Relaxed surfaces of Mn2Co3Ge (P-3m1)

Miller indices refer to the conventional cell with roughly a = 4.0 Å, c = 9.8 Å. A slab's termination, or an adsorbate's site, needn't be the most stable one. Unless it was free, the lattice is the bulk crystal's, which may come from another functional.

A (10-14) slab (36 Co, 12 Ge and 24 Mn atoms, net moment 123 μB), relaxed in r2SCAN:
72
Lattice="4.0184 0 0 0 17.0552 0 0 0 24.3555" pbc="T T F"
Co 0 12.779 7.036
Co 0 7.113 7.124
Co 0 9.836 7.083
Mn 2.009 11.299 7.147
Mn 2.009 14.241 7.146
Co 0 15.712 7.069
Mn 2.009 0.111 7.18
Co 0 1.524 7.168
Ge 2.009 2.869 7.196
Co 0 4.201 7.168
Mn 2.009 5.647 7.15
Ge 2.009 8.468 7.199
Co 2.009 9.916 9.146
Mn 0 11.363 9.086
Co 2.009 12.8 9.107
Mn 0 14.229 9.083
Co 2.009 15.679 9.143
Ge 0 0.024 9.169
Co 2.009 1.453 9.212
Mn 0 2.855 9.206
Co 2.009 4.257 9.195
Ge 0 5.676 9.169
Co 2.009 7.073 9.17
Mn 0 8.508 9.155
Co 0 9.956 11.137
Mn 2.009 11.381 11.128
Co 0 12.814 11.134
Ge 2.009 14.223 11.139
Mn 2.009 0.006 11.199
Co 0 1.414 11.194
Ge 2.009 2.851 11.232
Co 0 4.262 11.2
Mn 2.009 5.687 11.209
Co 0 7.099 11.171
Mn 2.009 8.527 11.164
Co 0 15.653 11.169
Mn 0 8.541 13.146
Ge 0 11.377 13.123
Ge 0 0.005 13.217
Co 2.009 1.414 13.221
Mn 0 2.848 13.227
Co 2.009 4.272 13.218
Mn 0 5.702 13.191
Co 2.009 7.129 13.185
Co 2.009 9.966 13.155
Co 2.009 12.814 13.161
Mn 0 14.223 13.157
Co 2.009 15.631 13.187
Mn 2.009 11.373 15.15
Co 0 12.776 15.144
Co 0 1.428 15.248
Co 0 4.312 15.21
Mn 2.009 5.721 15.2
Co 0 7.156 15.185
Ge 2.009 8.553 15.187
Co 0 9.971 15.16
Ge 2.009 14.204 15.186
Co 0 15.604 15.213
Mn 2.009 -0.001 15.272
Mn 2.009 2.865 15.27
Mn 0 2.929 17.208
Ge 0 5.76 17.156
Co 2.009 7.116 17.232
Mn 0 8.581 17.205
Co 2.009 10.027 17.188
Ge 0 11.359 17.159
Co 2.009 12.704 17.187
Mn 0 14.117 17.175
Mn 0 17.042 17.21
Co 2.009 1.449 17.319
Co 2.009 4.392 17.273
Co 2.009 15.572 17.287

A (11-20) slab (36 Co, 12 Ge and 24 Mn atoms, net moment 123.2 μB), relaxed in r2SCAN:
72
Lattice="6.96 0 0 0 9.8546 0 0 0 24.326" pbc="T T F"
Mn 0 0 7.14
Co 4.63 0.864 7.052
Mn 2.305 1.688 7.146
Co 6.903 2.49 7.088
Co 2.36 4.165 7.149
Mn 0 4.927 7.149
Co 4.601 5.689 7.149
Co 0.057 7.364 7.088
Mn 4.655 8.167 7.146
Co 2.33 8.991 7.052
Ge 4.63 3.296 7.194
Ge 2.33 6.558 7.194
Mn 3.48 0 9.095
Co 1.156 0.832 9.126
Mn 5.785 1.63 9.124
Ge 1.15 3.287 9.146
Ge 5.811 6.568 9.146
Mn 1.175 8.225 9.124
Co 5.804 9.023 9.126
Co 3.468 2.476 9.16
Co 5.798 4.118 9.17
Mn 3.48 4.927 9.172
Co 1.162 5.737 9.17
Co 3.492 7.379 9.16
Co 4.633 0.82 11.149
Co 2.327 9.035 11.149
Mn 0 0 11.152
Mn 2.313 1.628 11.162
Co 6.951 2.474 11.152
Ge 4.631 3.274 11.169
Co 2.311 4.115 11.163
Mn 0 4.927 11.171
Co 4.649 5.739 11.163
Ge 2.329 6.581 11.169
Co 0.009 7.381 11.152
Mn 4.647 8.227 11.162
Mn 3.48 0 13.174
Co 1.153 0.82 13.177
Mn 5.793 1.628 13.164
Co 3.471 2.474 13.174
Ge 1.151 3.274 13.157
Co 5.791 4.115 13.162
Mn 3.48 4.927 13.155
Co 1.169 5.739 13.162
Ge 5.809 6.581 13.157
Co 3.489 7.381 13.174
Mn 1.167 8.227 13.164
Co 5.807 9.035 13.177
Mn 0 0 15.231
Co 4.636 0.832 15.2
Mn 2.305 1.63 15.202
Co 6.948 2.476 15.166
Ge 4.63 3.287 15.18
Co 2.318 4.118 15.156
Mn 0 4.927 15.154
Co 4.642 5.737 15.156
Ge 2.33 6.568 15.18
Co 0.012 7.379 15.166
Mn 4.655 8.225 15.202
Co 2.324 9.023 15.2
Ge 1.15 3.296 17.132
Ge 5.81 6.558 17.132
Mn 3.48 0 17.186
Mn 5.785 1.688 17.18
Co 3.423 2.49 17.238
Co 5.84 4.165 17.177
Mn 3.48 4.927 17.177
Co 1.12 5.689 17.177
Co 3.537 7.364 17.238
Mn 1.175 8.167 17.18
Co 1.15 0.864 17.274
Co 5.81 8.991 17.274

A (10-13) slab (30 Co, 10 Ge and 20 Mn atoms, net moment 101 μB), relaxed in r2SCAN with the first 22 atoms held:
60
Lattice="4.0184 0 0 2.0092 14.3564 0 0 0 26.0272" pbc="T T F"
Co 2.009 1.984 10.932
Ge 4.018 0.565 11.118
Co 4.018 13.525 11.328
Mn 2.009 12.104 11.514
Co 4.018 10.705 11.721
Mn 2.009 9.295 11.918
Co 4.018 7.885 12.114
Mn 2.009 6.486 12.321
Co 4.018 5.066 12.507
Ge 2.009 3.669 12.717
Co 4.018 2.25 12.903
Mn 2.009 0.852 13.112
Co 2.009 13.81 13.321
Ge 4.018 12.391 13.507
Co 2.009 10.994 13.717
Mn 4.018 9.574 13.903
Co 2.009 8.174 14.11
Mn 4.018 6.764 14.306
Co 2.009 5.355 14.503
Mn 4.018 3.955 14.71
Co 2.009 2.535 14.895
Ge 4.018 1.138 15.106
Mn 4.018 0.149 7.173
Co 4.018 12.917 7.269
Mn 2.009 11.506 7.569
Co 4.018 10.038 7.703
Ge 2.009 8.688 7.996
Co 4.018 7.327 8.106
Mn 2.009 5.828 8.31
Co 4.018 4.394 8.588
Ge 2.009 3.051 8.711
Co 4.018 1.785 8.976
Mn 2.009 0.317 9.083
Co 2.009 13.262 9.301
Mn 4.018 11.824 9.49
Co 2.009 10.396 9.731
Mn 4.018 8.998 9.929
Co 2.009 7.57 10.122
Ge 4.018 6.183 10.31
Co 2.009 4.768 10.529
Mn 4.018 3.395 10.76
Co 4.018 14.07 15.283
Mn 2.009 12.676 15.502
Co 4.018 11.281 15.705
Ge 2.009 9.868 15.915
Co 4.018 8.478 16.097
Mn 2.009 7.052 16.293
Co 4.018 5.656 16.483
Mn 2.009 4.228 16.731
Co 4.018 2.779 16.949
Mn 2.009 1.412 17.056
Co 2.009 14.313 17.301
Ge 4.018 12.975 17.459
Co 2.009 11.627 17.695
Mn 4.018 10.173 17.906
Co 2.009 8.711 18.124
Ge 4.018 7.346 18.227
Co 2.009 6 18.51
Mn 4.018 4.524 18.644
Co 2.009 3.116 18.819

A (0001) slab (12 Co, 4 Ge and 8 Mn atoms, net moment 39.6 μB), relaxed in r2SCAN with the first 12 atoms held:
24
Lattice="4.0184 0 0 -2.0092 3.48 0 0 0 33.1812" pbc="T T F"
Mn 0 0 12.067
Co 2.009 1.16 12.892
Mn 0 2.32 13.702
Co 0 0 14.542
Ge 2.009 1.16 15.348
Co 0 2.32 16.187
Mn 0 0 16.995
Co 2.009 1.16 17.803
Ge 0 2.32 18.641
Co 0 0 19.447
Mn 2.009 1.16 20.287
Co 0 2.32 21.097
Mn 0 0 7.04
Co 2.009 1.16 7.986
Ge 0 2.32 8.787
Co 0 0 9.557
Mn 2.009 1.16 10.438
Co 0 2.32 11.243
Mn 0 0 21.937
Co 2.009 1.16 22.762
Mn 0 2.32 23.529
Co 0 0 24.555
Ge 2.009 1.16 25.214
Co 0 2.32 25.926

A (11-21) slab (36 Co, 12 Ge and 24 Mn atoms, net moment 124.4 μB), relaxed in r2SCAN with the first 26 atoms held:
72
Lattice="6.96 0 0 3.48 10.0573 0 0 0 25.9311" pbc="T T F"
Co 3.48 1.221 10.916
Ge 1.16 2.01 11.077
Co 5.8 2.832 11.245
Mn 3.48 3.624 11.406
Co 8.12 4.415 11.568
Ge 5.8 5.237 11.735
Co 3.48 6.027 11.896
Mn 8.12 6.85 12.064
Co 5.8 7.644 12.226
Mn 3.48 8.452 12.391
Co 8.12 9.26 12.555
Mn 5.8 10.054 12.717
Co 6.96 0.819 12.885
Ge 4.64 1.609 13.046
Co 2.32 2.431 13.214
Mn 6.96 3.222 13.375
Co 4.64 4.014 13.536
Ge 2.32 4.836 13.704
Co 6.96 5.625 13.865
Mn 4.64 6.448 14.033
Co 9.28 7.242 14.195
Mn 6.96 8.05 14.359
Co 4.64 8.858 14.524
Mn 9.28 9.652 14.686
Co 3.48 0.418 14.854
Ge 1.16 1.208 15.015
Ge 1.238 2.811 7.255
Co 5.927 3.567 7.404
Mn 3.479 4.32 7.448
Co 8.11 5.147 7.635
Ge 5.834 5.953 7.813
Co 3.547 6.763 7.895
Mn 8.134 7.599 8.109
Co 5.801 8.377 8.206
Mn 3.491 9.251 8.422
Co 4.646 0.047 8.558
Mn 2.306 0.81 8.741
Co 6.909 1.65 8.876
Ge 4.657 2.422 9.153
Co 2.347 3.22 9.31
Mn 6.976 4.032 9.477
Co 4.636 4.808 9.602
Ge 2.331 5.641 9.764
Co 6.967 6.428 9.932
Mn 4.648 7.251 10.064
Co 9.284 8.041 10.229
Mn 6.958 8.862 10.367
Co 4.638 9.666 10.556
Mn 5.792 0.39 10.725
Co 5.813 2.039 15.183
Mn 3.483 2.818 15.351
Co 8.116 3.617 15.508
Ge 5.8 4.432 15.69
Co 3.479 5.229 15.837
Mn 8.115 6.052 16.034
Co 5.791 6.832 16.181
Mn 3.463 7.653 16.375
Co 8.097 8.479 16.511
Mn 5.765 9.249 16.576
Co 0.013 0.015 16.856
Ge 4.688 0.825 16.961
Co 2.405 1.592 17.211
Mn 6.972 2.413 17.346
Co 4.6 3.2 17.496
Ge 2.324 4.02 17.597
Co 6.993 4.832 17.875
Mn 4.617 5.659 17.983
Co 2.278 6.414 18.205
Mn 6.908 7.327 18.316
Co 4.618 8.233 18.46
Mn 9.202 8.932 18.624
Co 6.584 9.87 18.686
